Relaxed structures: amorphous SiO2/HfO2 with an oxide layer of 75% Zr and 25% W

Each slab has the added oxide between SiO2 below and HfO2 above. Learned potentials melted, quenched and relaxed it. DFT then relaxed only its middle, for up to 12 steps.

A slab (Hf24O114Si24W2Zr6), relaxed in r2SCAN:
170
Lattice="10.5 0 0 0 10.5 0 0 0 29" pbc="T T F"
O 4.05 3.231 5.006
O 6.595 4.036 5.078
O 1.349 4.02 5.258
O 7.47 6.649 5.269
O 6.12 1.372 5.415
O 5.039 7.69 5.424
O 3.249 5.728 5.489
Si 5.555 2.891 5.59
O 6.96 9.418 5.625
Si 2.902 4.169 5.738
O 9.084 4.483 5.677
Si 7.578 5.099 5.843
Si 6.583 7.89 5.905
O 8.576 0.774 6.097
Si 0.034 3.964 6.243
Si 3.808 7.034 6.253
Si 7.029 0.372 6.351
O 2.605 8.134 6.362
O 0.008 2.388 6.63
O 0.534 10.145 6.595
Si 9.966 0.881 6.907
O 5.448 2.96 7.197
Si 1.488 8.949 7.248
O 2.979 3.756 7.33
O 0.316 5.029 7.434
O 6.995 5.216 7.378
O 6.71 7.757 7.529
O 4.504 6.445 7.627
O 0.514 7.755 7.804
O 6.599 0.377 7.976
Si 6.077 6.374 8.096
Si 4.164 3.02 8.154
O 2.411 9.719 8.334
O 9.461 0.794 8.437
Si 0.559 6.25 8.445
O 3.743 1.508 8.562
Si 7.903 0.423 9.044
Si 2.599 0.579 9.237
O 2.033 5.975 9.212
O 1.264 1.504 9.449
O 4.653 3.786 9.455
O 6.149 6.096 9.645
O 10.031 6.331 9.713
O 8.057 9.502 9.771
O 7.356 1.528 10.107
O 9.371 3.007 10.294
Si 5.475 4.805 10.373
Si 0.282 2.176 10.581
Si 2.795 6.259 10.648
O 3.109 0.015 10.668
O 2.935 7.862 10.724
O 5.304 8.975 10.743
Si 7.877 2.785 10.997
O 6.733 3.973 11.001
O 4.222 5.549 11.108
Si 3.784 9.141 11.198
O 1.21 3.327 11.255
Si 9.554 6.523 11.259
O 7.987 6.787 11.288
Zr 7.157 8.585 11.274
O 10.404 0.998 11.638
O 1.861 5.787 11.87
O 9.921 5.191 12.132
O 10.148 7.868 12.072
Si 0.914 4.557 12.276
O 8.07 2.341 12.55
O 7.761 9.837 12.651
O 3.762 9.204 12.827
Zr 9.094 0.687 13.061
O 6.287 7.492 13.315
O 1.213 3.982 13.748
Si 10.277 8.091 13.682
O 2.424 0.736 13.87
O 1.199 7.454 14.129
Si 3.501 10.074 14.135
O 10.167 9.651 14.216
O 4.957 0.396 14.48
O 9.089 7.328 14.506
Zr 1.697 2.334 14.726
O 9.998 1.712 14.784
O 4.26 6.721 15.04
W 5.925 7.299 14.983
O 9.291 4.348 15.128
O 7.924 0.502 15.216
O 3.462 3.067 15.431
O 3.329 9.112 15.395
W 6.216 0.644 15.75
Zr 2.294 7.345 15.713
O 6.904 5.979 15.762
O 6.388 2.412 15.881
Zr 8.515 2.791 15.945
O 6.375 8.869 15.855
Zr 9.121 6.068 15.988
Hf 10.151 0.023 16.239
O 1.229 1.409 16.493
O 0.973 9.011 16.48
O 2.66 5.334 16.559
Si 3.652 4.063 16.661
O 0.426 6.436 16.7
O 5.103 4.375 17.359
O 5.905 0.228 17.48
O 9.224 1.754 17.487
O 8.621 9.842 17.544
O 8.223 4.257 17.569
O 8.169 7.087 17.814
O 5.623 7.242 17.91
O 2.889 7.456 17.893
O 3.026 3.304 17.987
O 0.532 3.82 18.088
Hf 6.641 5.498 18.148
Hf 6.891 8.871 18.06
O 3.014 0.341 18.15
Hf 1.797 9.179 18.32
Hf 1.365 5.702 18.366
Hf 1.445 1.976 18.46
O 0.399 0.067 18.59
O 0.53 7.737 19.052
Hf 9.084 0.55 19.375
Hf 9.328 3.709 19.387
O 5.332 2.104 19.518
Hf 4.212 7.298 19.486
O 5.427 9.135 19.513
Hf 4.345 0.401 19.59
Hf 4.242 3.696 19.584
Hf 9.253 7.16 19.587
O 5.307 5.471 19.716
O 10.369 5.463 19.745
O 7.975 2.111 19.944
O 10.476 2.087 19.876
O 7.89 5.495 19.903
O 2.778 5.592 19.871
O 8.127 9.033 19.882
O 2.912 8.985 20.045
O 2.787 2.055 20.07
O 3.917 0.296 21.632
O 9.166 0.297 21.625
O 3.915 3.792 21.633
O 9.164 3.794 21.627
O 3.913 7.29 21.626
O 9.162 7.292 21.621
O 1.387 0.295 21.826
O 6.634 0.291 21.823
O 1.385 3.793 21.827
O 6.634 3.791 21.825
O 1.381 7.293 21.816
O 6.632 7.292 21.815
Hf 2.501 2.045 22.117
Hf 7.75 2.042 22.11
Hf 2.498 5.545 22.11
Hf 7.748 5.543 22.104
Hf 2.498 9.042 22.108
Hf 7.748 9.042 22.102
Hf 5.163 0.289 23.217
Hf 10.412 0.292 23.213
Hf 5.162 3.791 23.218
Hf 10.41 3.793 23.215
Hf 5.162 7.29 23.21
Hf 10.409 7.292 23.207
O 1.055 2.043 23.64
O 3.864 2.045 23.596
O 6.307 2.039 23.636
O 9.113 2.045 23.587
O 1.054 5.545 23.634
O 3.863 5.545 23.588
O 6.306 5.543 23.632
O 9.111 5.548 23.583
O 1.056 9.04 23.632
O 3.865 9.041 23.582
O 6.308 9.038 23.632
O 9.114 9.043 23.578

A slab (Hf24O114Si24W2Zr6), relaxed in r2SCAN:
170
Lattice="10.5 0 0 0 10.5 0 0 0 30" pbc="T T F"
O 5.556 5.339 5.497
O 2.915 6.08 5.524
O 3.831 10.454 5.537
O 4.749 7.971 5.618
O 6.627 9.704 5.641
O 1.243 9.675 5.772
O 7.293 3.114 6.05
Si 4.431 6.442 6.003
O 9.223 9.119 6.04
Si 5.069 9.499 6.077
O 1.045 4.351 6.158
O 0.517 7.113 6.157
Si 2.395 0.167 6.335
O 1.891 1.73 6.39
Si 1.555 5.878 6.414
O 9.864 2.401 6.461
Si 6.113 4.17 6.496
Si 0.204 8.68 6.548
Si 7.862 9.688 6.718
Si 0.844 2.901 6.894
Si 8.362 2.306 7.027
O 4.822 3.277 6.968
O 8.015 0.734 7.206
O 4.457 6.346 7.617
O 5.171 9.845 7.676
O 6.718 4.893 7.835
O 2.683 10.059 7.822
O 7.599 8.615 7.933
O 1.917 5.953 7.995
O 0.293 8.938 8.155
Si 4.509 2.993 8.548
O 8.348 3.036 8.498
O 0.941 3.118 8.508
O 3.85 1.557 8.747
Si 3.371 5.82 8.68
Si 4.021 10.445 8.657
Si 7.117 3.914 9.078
O 3.652 4.265 9.097
O 5.889 2.927 9.407
Si 7.911 8.455 9.521
O 9.845 1.573 9.712
O 9.354 7.738 9.715
Si 0.19 8.634 9.71
Si 0.436 2.749 10
O 3.524 6.492 10.123
O 4.11 9.758 10.107
O 7.964 10.002 10.104
O 1.533 7.978 10.166
O 7.522 4.795 10.34
O 7.054 7.432 10.464
Si 9.22 0.414 10.622
O 10.403 4.126 10.673
O 10.444 9.855 10.753
O 1.502 2.142 11.064
Si 2.428 7.087 11.139
Si 7.645 6.111 11.263
Si 3.815 9.563 11.705
O 1.418 6.028 11.826
O 9.187 6.172 11.784
Si 0.004 5.209 11.878
O 8.8 1.18 11.985
O 3.272 8.07 12.099
O 2.65 0.065 12.15
Si 1.909 1.454 12.488
O 5.202 9.802 12.498
O 6.703 5.889 12.559
O 2.917 2.376 13.321
O 10.437 4.498 13.322
O 0.535 1.076 13.359
Si 9.42 1.125 13.487
O 5.547 3.854 13.862
Si 6.461 5.134 13.944
Zr 6.484 9.965 13.958
O 8.435 0.024 14.172
O 7.237 8.03 14.222
O 9.037 2.382 14.47
O 5.937 1.266 14.672
O 2.989 4.718 14.798
Zr 4.148 2.639 14.88
O 7.811 4.835 14.876
Zr 9.834 4.27 15.155
O 5.842 6.122 15.168
O 3.137 1.047 15.693
Hf 7.513 1.898 15.838
O 5.902 9.337 15.925
O 0.877 3.252 16.028
O 0.56 5.722 15.96
W 6.724 7.745 15.953
W 2.214 5.01 16.345
O 5.95 3.084 16.524
Hf 1.57 1.501 16.744
O 0.259 0.1 16.832
O 3.378 3.396 16.776
O 8.271 7.453 16.823
O 8.514 3.479 16.926
Zr 6.607 4.864 16.885
O 3.097 6.517 16.872
O 8.007 0.478 16.973
O 5.767 6.951 17.377
Hf 9.41 0.026 18.334
O 2.13 4.663 18.352
O 7.671 5.289 18.532
O 2.548 1.485 18.572
O 0.022 1.976 18.568
O 5.059 4.954 18.574
Hf 3.94 7.23 18.583
O 10.452 8.582 18.624
O 2.714 8.905 18.589
O 5.082 1.696 18.811
O 10.138 5.261 18.849
O 5.158 8.905 18.766
Zr 3.76 3.366 18.872
Hf 9.076 3.447 18.995
Zr 9.08 7.099 18.976
O 8.046 9.085 19.17
Hf 3.922 10.483 19.183
O 8.158 1.479 19.358
O 2.429 6.828 19.982
Hf 1.205 5.173 20.135
Hf 1.289 8.69 20.117
Hf 1.221 1.688 20.24
Hf 6.385 5.25 20.187
Hf 6.484 8.616 20.241
Hf 6.469 1.886 20.266
O 2.438 3.402 20.439
O 7.621 3.633 20.412
O 7.658 6.908 20.438
O 5.112 6.967 20.52
O 10.473 10.48 20.499
O 2.561 10.474 20.624
O 10.391 3.419 20.681
O 5.128 3.511 20.682
O 10.452 7.024 20.676
O 5.463 10.492 20.7
O 1.079 1.726 22.33
O 6.329 1.726 22.328
O 1.08 5.227 22.332
O 6.33 5.228 22.33
O 1.083 8.721 22.335
O 6.33 8.724 22.331
O 3.802 1.734 22.524
O 9.052 1.725 22.522
O 3.801 5.237 22.526
O 9.053 5.229 22.526
O 3.802 8.732 22.526
O 9.054 8.726 22.526
Hf 4.917 3.485 22.812
Hf 10.167 3.478 22.813
Hf 4.92 6.983 22.814
Hf 10.171 6.978 22.818
Hf 4.917 10.482 22.812
Hf 10.168 10.477 22.813
Hf 2.332 1.733 23.914
Hf 7.58 1.726 23.913
Hf 2.332 5.233 23.918
Hf 7.582 5.227 23.915
Hf 2.334 8.73 23.919
Hf 7.583 8.726 23.915
O 1.036 3.483 24.288
O 3.478 3.484 24.338
O 6.286 3.481 24.286
O 8.727 3.475 24.336
O 1.04 6.977 24.293
O 3.484 6.985 24.345
O 6.29 6.978 24.288
O 8.732 6.978 24.343
O 1.036 10.482 24.288
O 3.478 10.484 24.337
O 6.285 10.48 24.287
O 8.727 10.476 24.337

A slab (Hf24O114Si24W2Zr6), relaxed in r2SCAN:
170
Lattice="10.5 0 0 0 10.5 0 0 0 29" pbc="T T F"
O 7.792 6.409 5.033
O 9.318 0.576 5.146
O 5.131 6.697 5.141
O 4.4 3.028 5.223
O 6.5 4.325 5.186
O 0.735 9.336 5.17
O 9.634 3.344 5.317
O 1.735 3.892 5.408
O 2.828 7.731 5.43
O 7.236 1.981 5.471
O 10.344 5.91 5.524
Si 6.416 5.857 5.607
Si 8.843 1.992 5.807
Si 5.953 2.95 5.788
O 9.013 8.357 5.786
Si 0.259 4.372 5.927
Si 9.833 9.723 5.883
Si 9.035 6.769 5.988
Si 2.049 9.017 6.028
Si 3.193 3.701 6.136
O 2.794 10.474 6.135
Si 3.943 6.858 6.243
O 3.531 5.275 6.617
O 6.294 5.914 7.237
O 3.059 2.506 7.258
O 9.304 1.963 7.376
O 5.747 2.725 7.377
Si 2.815 0.906 7.488
O 4.352 7.884 7.48
O 1.593 8.544 7.51
O 9.842 10.011 7.483
O 0.318 4.396 7.555
O 8.743 6.346 7.561
Si 10.226 0.905 8.21
O 1.346 0.961 8.179
Si 7.461 5.685 8.339
O 3.918 0.04 8.373
O 7.516 4.09 8.656
Si 4.203 8.947 8.736
Si 6.146 3.224 8.848
O 1.441 6.429 8.872
Si 0.841 4.948 8.985
Si 1.498 8.017 9.018
O 4.881 4.158 9.229
O 2.106 4.059 9.497
O 5.614 8.815 9.539
O 7.033 6.5 9.643
O 9.811 0.983 9.749
O 2.93 8.477 9.671
O 0.17 8.547 9.775
O 6.45 2.087 9.946
O 10.118 5.004 10.062
Si 3.572 4.195 10.175
Si 6.588 7.846 10.404
O 8.006 8.569 10.76
O 3.66 5.676 10.874
Si 9.633 8.509 11.038
O 3.783 2.997 11.225
Si 9.786 0.97 11.361
Si 6.757 1.717 11.501
Si 9.734 5.468 11.586
O 5.674 7.359 11.697
O 8.336 1.537 11.789
O 9.958 7.089 11.775
O 9.948 9.901 11.842
O 5.976 0.349 11.903
O 0.416 1.962 11.967
O 8.191 5.164 11.951
Si 4.428 6.368 12.105
O 6.248 2.89 12.527
O 0.115 4.585 12.598
O 3.316 7.223 12.932
O 4.979 5.137 13.047
Si 0.681 3.143 13.092
Zr 4.145 3.13 13.142
O 2.249 3.434 13.368
Zr 7.066 4.747 13.509
Zr 5.295 10.369 13.707
O 3.967 1.271 14.023
O 0.037 2.619 14.458
O 6.969 6.487 14.537
O 1.157 6.975 14.538
O 4.344 8.884 14.728
O 7.871 3.6 14.838
W 3.053 7.585 14.776
O 6.527 0.483 14.987
O 5.266 2.993 15.486
O 3.818 6.283 15.527
O 9.447 5.997 15.942
Zr 7.19 2.167 15.986
O 2.062 0.672 16.05
O 2.036 8.486 16.133
O 9.328 8.472 16.104
Zr 0.509 1.893 16.232
Zr 3.667 1.907 16.213
Hf 7.761 6.983 16.211
W 0.37 7.141 16.209
O 9.028 1.119 16.274
O 2.235 3.265 16.28
O 1.193 5.819 17.078
O 6.909 5.88 17.598
Hf 8.898 10.046 17.567
O 4.013 0.4 17.743
O 7.024 0.498 17.71
O 0.335 0.245 17.847
O 7.048 3.06 17.84
O 7.311 8.44 17.818
O 0.462 8.141 17.919
O 0.434 2.955 18.024
O 3.975 2.985 18.054
O 3.864 5.482 18.103
O 3.929 8.392 18.098
Hf 2.151 9.613 18.087
Hf 2.167 4.258 18.208
Hf 5.605 4.485 18.398
Hf 5.59 9.647 18.428
O 9.125 5.938 19.237
O 8.944 0.529 19.393
O 2.138 0.592 19.54
Hf 7.359 1.856 19.507
Hf 3.759 6.957 19.539
Hf 7.46 7.013 19.515
Hf 0.188 1.68 19.551
Hf 3.846 1.689 19.612
O 1.912 5.832 19.604
Hf 0.222 7.016 19.617
O 5.59 0.585 19.834
O 5.689 5.879 19.848
O 2.107 8.407 19.923
O 2.187 3.123 19.971
O 5.625 3.154 20.016
O 9.074 8.342 20.029
O 5.673 8.394 19.992
O 9.065 2.932 20.051
O 0.352 1.951 21.659
O 3.849 1.952 21.659
O 7.35 1.953 21.66
O 0.352 7.203 21.651
O 3.853 7.204 21.651
O 7.354 7.204 21.652
O 0.352 4.478 21.849
O 3.849 4.478 21.846
O 7.351 4.48 21.848
O 0.352 9.73 21.848
O 3.857 9.731 21.847
O 7.355 9.733 21.845
Hf 2.1 3.361 22.141
Hf 5.6 3.364 22.138
Hf 9.1 3.363 22.14
Hf 2.104 8.615 22.131
Hf 5.605 8.615 22.132
Hf 9.102 8.615 22.134
Hf 0.353 0.698 23.242
Hf 3.855 0.699 23.241
Hf 7.354 0.699 23.242
Hf 0.353 5.951 23.236
Hf 3.851 5.951 23.234
Hf 7.352 5.952 23.236
O 2.1 1.992 23.617
O 5.597 1.996 23.614
O 9.104 1.994 23.614
O 2.101 7.244 23.604
O 5.602 7.247 23.606
O 9.105 7.245 23.608
O 2.103 4.802 23.666
O 5.6 4.806 23.66
O 9.101 4.804 23.663
O 2.105 10.049 23.661
O 5.607 10.052 23.663
O 9.1 10.05 23.666

A slab (Hf24O114Si24W2Zr6), relaxed in r2SCAN:
170
Lattice="10.5 0 0 0 10.5 0 0 0 30" pbc="T T F"
O 3.676 7.601 5.455
O 3.082 10.198 5.588
O 2.661 4.949 5.745
O 5.307 5.463 5.67
O 2.122 2.226 5.751
O 0.123 4.007 5.946
O 5.762 9.239 5.961
Si 3.829 6.07 6.052
Si 4.127 9.036 6.133
O 0.396 0.261 6.179
O 7.866 4.524 6.203
O 7.292 7.121 6.195
Si 1.979 0.696 6.327
O 8.884 2.026 6.304
Si 1.704 3.715 6.308
O 8.358 9.813 6.258
Si 9.169 3.607 6.628
Si 6.698 5.622 6.551
Si 7.172 8.71 6.627
Si 9.377 0.523 6.757
O 3.804 6.419 7.634
O 4.008 9.13 7.75
O 2.336 0.606 7.922
O 1.901 3.538 7.91
O 6.119 5.39 8.102
O 9.402 3.874 8.214
O 7.287 8.563 8.261
O 9.405 0.626 8.383
O 8.967 6.445 8.497
Si 3.455 10.267 8.746
Si 4.685 5.792 8.825
Si 9.754 5.168 9.118
O 0.86 5.498 9.171
Si 8.414 7.812 9.172
O 9.806 8.729 9.198
O 4.608 0.813 9.268
Si 1.992 4.315 9.327
O 3.596 4.663 9.441
Si 9.806 10.288 9.685
O 4.833 6.846 10.038
O 2.795 9.592 10.077
O 0.625 0.422 10.37
O 1.302 3.499 10.606
O 9.402 4.738 10.643
O 8.007 7.677 10.728
Si 4.678 1.315 10.829
O 8.657 10.262 10.848
O 5.426 2.727 11.031
Si 2.037 0.112 11.099
O 3.101 1.329 11.322
Si 0.042 4.019 11.566
Si 4.707 6.424 11.616
O 5.527 0.278 11.738
O 5.763 5.21 11.717
Si 8.517 8.876 11.707
O 3.222 5.805 11.972
Si 5.762 3.723 12.289
O 9.759 2.857 12.431
O 9.942 8.575 12.421
O 0.696 5.162 12.52
O 5.136 7.589 12.602
O 1.681 10.038 12.575
O 7.347 9.134 12.771
O 7.257 3.582 12.912
Si 6.47 0.006 13.008
Si 2.034 5.899 13.058
O 7.643 1.104 13.22
Si 8.411 2.546 13.345
O 4.623 3.501 13.406
O 1.952 7.476 13.446
W 0.653 9.074 13.807
O 5.612 9.96 14.261
Zr 6.003 7.952 14.375
O 2.295 5.215 14.547
O 7.881 7.228 14.487
O 10.098 10.296 14.552
O 0.002 7.588 14.8
O 8.829 2.598 14.923
Zr 3.449 3.437 14.991
O 4.461 6.671 15.077
O 2.027 9.247 15.238
O 2.236 1.926 15.35
Si 9.106 7.106 15.52
O 5.069 1.93 15.596
Zr 2.335 7.209 15.738
O 9.398 5.571 15.917
O 6.724 4.799 16.3
O 7.188 10.246 16.345
Zr 9.101 0.762 16.41
O 6.313 7.714 16.547
Zr 2.207 0.45 16.646
Zr 8.45 3.972 16.578
O 3.848 4.236 16.722
Hf 5.237 5.984 16.836
O 9.004 8.183 16.765
W 5.819 0.998 16.873
O 4.13 10.323 16.963
O 0.321 10.354 17.039
O 7.411 2.027 17.073
O 1.061 7.417 17.236
O 9.958 2.443 17.261
O 3.629 7.39 17.352
Hf 7.345 8.684 17.997
O 2.136 1.94 18.321
O 5.197 2.036 18.306
Hf 0.044 8.633 18.416
O 8.814 10.245 18.404
O 9.229 4.601 18.524
O 5.224 4.933 18.648
O 2.141 9.667 18.646
O 5.88 10.144 18.568
O 2.009 4.592 18.706
Hf 4.086 8.822 18.735
Hf 0.376 3.353 18.812
Hf 3.76 3.469 18.847
O 5.884 7.625 19.07
O 8.669 7.644 19.177
O 0.479 7.166 19.878
Hf 2.036 0.665 20.088
O 0.182 1.907 20.115
O 7.371 1.979 20.137
Hf 9.123 5.92 20.082
O 3.573 7.256 20.063
Hf 8.884 0.695 20.213
Hf 5.673 0.952 20.199
Hf 2.02 6.004 20.2
Hf 5.412 6.074 20.229
O 3.758 2.008 20.327
O 0.254 9.921 20.514
O 3.887 9.967 20.528
O 0.275 4.667 20.632
O 7.275 5.268 20.596
O 3.778 4.697 20.653
O 7.28 9.971 20.707
O 2.035 0.632 22.277
O 5.535 0.635 22.271
O 9.026 0.634 22.274
O 2.037 5.883 22.282
O 5.539 5.886 22.283
O 9.028 5.884 22.285
O 2.039 3.355 22.47
O 5.536 3.357 22.476
O 9.034 3.358 22.473
O 2.038 8.604 22.473
O 5.541 8.604 22.476
O 9.037 8.604 22.473
Hf 0.287 4.471 22.762
Hf 3.788 4.471 22.764
Hf 7.285 4.474 22.767
Hf 0.287 9.719 22.758
Hf 3.79 9.718 22.757
Hf 7.287 9.72 22.757
Hf 2.037 1.882 23.86
Hf 5.536 1.88 23.86
Hf 9.033 1.883 23.859
Hf 2.038 7.134 23.865
Hf 5.539 7.133 23.87
Hf 9.037 7.135 23.869
O 0.28 0.587 24.23
O 3.789 0.584 24.23
O 7.282 0.587 24.231
O 0.288 5.837 24.237
O 3.788 5.837 24.239
O 7.285 5.837 24.247
O 0.288 3.027 24.282
O 3.784 3.027 24.289
O 7.285 3.029 24.289
O 0.288 8.28 24.288
O 3.788 8.279 24.287
O 7.29 8.282 24.292

A slab (Hf24O114Si24W2Zr6), relaxed in r2SCAN:
170
Lattice="10.5 0 0 0 10.5 0 0 0 30" pbc="T T F"
O 2.317 4.683 5.411
O 4.77 3.497 5.604
O 10.159 4.002 5.573
O 4.715 6.122 5.681
O 7.372 3.883 5.963
Si 3.841 4.795 6.003
O 1.594 2.268 6.184
Si 1.159 3.825 6.199
O 6.919 7.622 6.215
O 6.469 1.469 6.436
Si 6.066 3.047 6.487
Si 8.874 3.632 6.525
O 2.811 0.039 6.557
O 8.157 9.908 6.558
Si 5.41 7.195 6.691
O 8.982 2.022 6.818
O 4.389 8.449 6.759
O 9.612 7.793 6.971
Si 7.846 0.887 7.114
Si 8.081 8.376 7.099
Si 2.26 1.358 7.333
Si 3.17 9.232 7.45
O 3.602 4.779 7.602
O 1.856 8.238 7.617
O 1.033 4.197 7.786
O 8.996 4.578 7.847
O 3.384 2.216 8.146
O 5.712 3.369 8.059
Si 0.318 7.854 8.092
O 5.585 6.609 8.206
O 1.217 0.791 8.436
Si 4.162 3.597 8.544
O 7.768 0.681 8.699
Si 10.361 4.846 8.7
O 7.567 8.204 8.658
O 3.718 9.927 8.826
O 0.245 6.421 8.866
O 10.392 9.069 9.069
Si 6.505 7.258 9.4
Si 0.532 10.446 9.635
O 4 3.928 10.129
O 10.442 4.064 10.071
O 7.276 6.047 10.146
Si 8.268 0.987 10.203
O 9.838 0.688 10.365
Si 3.149 9.58 10.355
O 8.256 2.579 10.53
O 5.784 8.18 10.52
O 1.799 10.435 10.659
O 2.769 8.115 10.962
Si 9.444 3.468 11.166
O 7.378 0.164 11.258
O 4.202 10.355 11.364
O 6.234 4.095 11.547
Si 4.656 4.396 11.518
Si 7.33 5.309 11.575
O 8.761 4.716 11.911
O 4.5 5.978 11.892
O 0.151 8.249 11.866
Hf 5.949 9.55 11.946
O 10.394 2.738 12.225
Si 1.617 8.038 12.258
O 4.03 3.599 12.842
O 6.951 6.306 12.788
Si 5.4 6.615 13.132
O 1.831 6.618 13.197
O 2.331 9.22 13.243
Zr 3.227 0.383 13.291
O 5.355 8.185 13.422
O 5.336 0.249 13.587
O 1.709 1.645 13.616
W 0.264 2.681 14.056
O 0.097 4.588 14.104
Si 4.04 4.321 14.301
Si 1.259 5.696 14.371
O 4.935 5.651 14.39
O 9.37 1.831 14.491
O 2.518 4.621 14.782
O 3.428 0.465 15.351
O 4.41 3.258 15.521
Zr 5.643 10.197 15.527
O 7.633 10.177 15.463
O 7.327 3.011 15.59
O 0.018 10.074 15.573
O 0.97 6.358 15.82
O 1.016 2.697 15.901
O 2.798 8.499 15.866
Hf 1.824 10.175 16.321
Si 9.04 10.178 16.278
W 6.037 3.06 16.666
O 5.371 8.74 16.805
O 5.421 1.252 16.938
Zr 2.515 3.452 16.892
O 5.867 4.801 17.092
Hf 2.292 7.136 17.067
O 9.111 1.013 17.228
O 3.233 5.308 17.322
O 9.015 8.899 17.31
O 1.697 0.978 18.032
O 1.464 8.903 17.968
O 3.888 3.041 18.482
O 6.489 2.814 18.551
O 9.038 3.458 18.638
O 1.198 3.575 18.57
Zr 10.202 1.723 18.654
O 1.001 6.549 18.706
O 8.966 6.552 18.719
O 6.256 6.789 18.729
Hf 5.361 8.633 18.74
Zr 4.85 5.327 18.804
Hf 10.12 8.313 18.776
O 6.591 10.298 18.918
O 3.708 7.223 18.976
O 3.89 9.996 19.092
Hf 5.04 1.294 19.153
Hf 10.116 5.007 19.197
O 10.186 10.262 19.454
Zr 1.979 10.407 19.897
Hf 2.449 3.185 20.239
Hf 7.615 3.26 20.222
O 8.769 1.598 20.31
O 3.478 4.975 20.329
Hf 2.257 6.641 20.315
Hf 7.58 6.708 20.257
O 8.809 8.4 20.417
Hf 7.972 10.248 20.361
O 3.464 1.482 20.457
O 6.189 4.941 20.536
O 0.978 1.69 20.598
O 1.316 8.479 20.631
O 8.753 4.97 20.685
O 6.246 8.442 20.724
O 6.219 1.608 20.764
O 0.978 5.014 20.754
O 2.157 3.265 22.357
O 7.408 3.263 22.36
O 2.152 6.773 22.355
O 7.404 6.762 22.359
O 2.159 10.264 22.353
O 7.41 10.257 22.361
O 10.132 3.266 22.549
O 10.128 6.766 22.549
O 10.133 10.265 22.548
O 4.884 3.264 22.554
O 4.879 6.764 22.551
O 4.884 10.263 22.553
Hf 0.749 1.515 22.838
Hf 5.999 1.513 22.846
Hf 0.746 5.017 22.839
Hf 5.996 5.016 22.845
Hf 0.748 8.515 22.837
Hf 5.997 8.513 22.844
Hf 3.412 3.263 23.941
Hf 8.664 3.263 23.942
Hf 3.409 6.765 23.939
Hf 8.662 6.764 23.941
Hf 3.412 10.262 23.938
Hf 8.667 10.261 23.94
O 2.12 1.516 24.31
O 7.373 1.515 24.316
O 2.117 5.019 24.31
O 7.37 5.016 24.315
O 2.119 8.52 24.311
O 7.37 8.513 24.317
O 4.561 1.513 24.367
O 9.813 1.512 24.361
O 4.557 5.014 24.367
O 9.811 5.014 24.364
O 4.56 8.512 24.366
O 9.812 8.514 24.364
